Relaxed crystal structures

Sc3HfN4 (R-3m), relaxed in r2SCAN:
{"group": "R-3m", "cell": {"a": 3.184, "c": 31.228}, "sites": [["Hf", "3a", 0, 0, 0], ["Sc", "3b", 0, 0, 0.5], ["Sc", "6c", 0, 0, 0.2486], ["N", "6c", 0, 0, 0.1248], ["N", "6c", 0, 0, 0.3739]]}

ScO (Fm-3m), relaxed in r2SCAN:
{"group": "Fm-3m", "cell": {"a": 4.444}, "sites": [["Sc", "4a", 0, 0, 0], ["O", "4b", 0.5, 0.5, 0.5]]}

Y3HfN4 (R-3m), relaxed in r2SCAN:
{"group": "R-3m", "cell": {"a": 3.373, "c": 33.405}, "sites": [["Hf", "3a", 0, 0, 0], ["Y", "3b", 0, 0, 0.5], ["Y", "6c", 0, 0, 0.2511], ["N", "6c", 0, 0, 0.1234], ["N", "6c", 0, 0, 0.3696]]}

Lu3HfN4 (R-3m), relaxed in r2SCAN:
{"group": "R-3m", "cell": {"a": 3.297, "c": 32.476}, "sites": [["Hf", "3a", 0, 0, 0], ["Lu", "3b", 0, 0, 0.5], ["Lu", "6c", 0, 0, 0.2504], ["N", "6c", 0, 0, 0.124], ["N", "6c", 0, 0, 0.3717]]}

Y4HfN5 (R-3m), relaxed in r2SCAN:
{"group": "R-3m", "cell": {"a": 3.39, "c": 41.901}, "sites": [["Hf", "3a", 0, 0, 0], ["Y", "6c", 0, 0, 0.2004], ["Y", "6c", 0, 0, 0.3989], ["N", "6c", 0, 0, 0.098], ["N", "6c", 0, 0, 0.3045], ["N", "3b", 0, 0, 0.5]]}

La4HfN5 (R-3m), relaxed in r2SCAN:
{"group": "R-3m", "cell": {"a": 3.575, "c": 45.551}, "sites": [["Hf", "3a", 0, 0, 0], ["La", "6c", 0, 0, 0.2009], ["La", "6c", 0, 0, 0.3973], ["N", "6c", 0, 0, 0.0959], ["N", "6c", 0, 0, 0.3084], ["N", "3b", 0, 0, 0.5]]}

Gd4HfN5 (R-3m), relaxed in r2SCAN:
{"group": "R-3m", "cell": {"a": 3.426, "c": 42.605}, "sites": [["Hf", "3a", 0, 0, 0], ["Gd", "6c", 0, 0, 0.2005], ["Gd", "6c", 0, 0, 0.3986], ["N", "6c", 0, 0, 0.0976], ["N", "6c", 0, 0, 0.3054], ["N", "3b", 0, 0, 0.5]]}

Y4HfN5 (R-3m), relaxed in r2SCAN:
{"group": "R-3m", "cell": {"a": 3.399, "c": 83.55}, "sites": [["Hf", "6c", 0, 0, 0.3485], ["Y", "6c", 0, 0, 0.0478], ["Y", "6c", 0, 0, 0.2516], ["Y", "6c", 0, 0, 0.449], ["Y", "6c", 0, 0, 0.1497], ["N", "3a", 0, 0, 0], ["N", "6c", 0, 0, 0.3038], ["N", "6c", 0, 0, 0.3973], ["N", "6c", 0, 0, 0.0982], ["N", "6c", 0, 0, 0.2009], ["N", "3b", 0, 0, 0.5]]}

Y4HfN5 (P-3m1), relaxed in r2SCAN:
{"group": "P-3m1", "cell": {"a": 3.403, "c": 41.724}, "sites": [["Hf", "1a", 0, 0, 0], ["Hf", "2d", "2/3", "1/3", 0.06], ["Y", "2d", "1/3", "2/3", 0.1257], ["Y", "2c", 0, 0, 0.1935], ["Y", "2d", "2/3", "1/3", 0.2615], ["Y", "2d", "1/3", "2/3", 0.3296], ["Y", "2c", 0, 0, 0.3978], ["Y", "2d", "2/3", "1/3", 0.4659], ["N", "2d", "1/3", "2/3", 0.0303], ["N", "2c", 0, 0, 0.0888], ["N", "2d", "2/3", "1/3", 0.1577], ["N", "2d", "1/3", "2/3", 0.2263], ["N", "2c", 0, 0, 0.2948], ["N", "2d", "2/3", "1/3", 0.3632], ["N", "2d", "1/3", "2/3", 0.4316], ["N", "1b", 0, 0, 0.5]]}
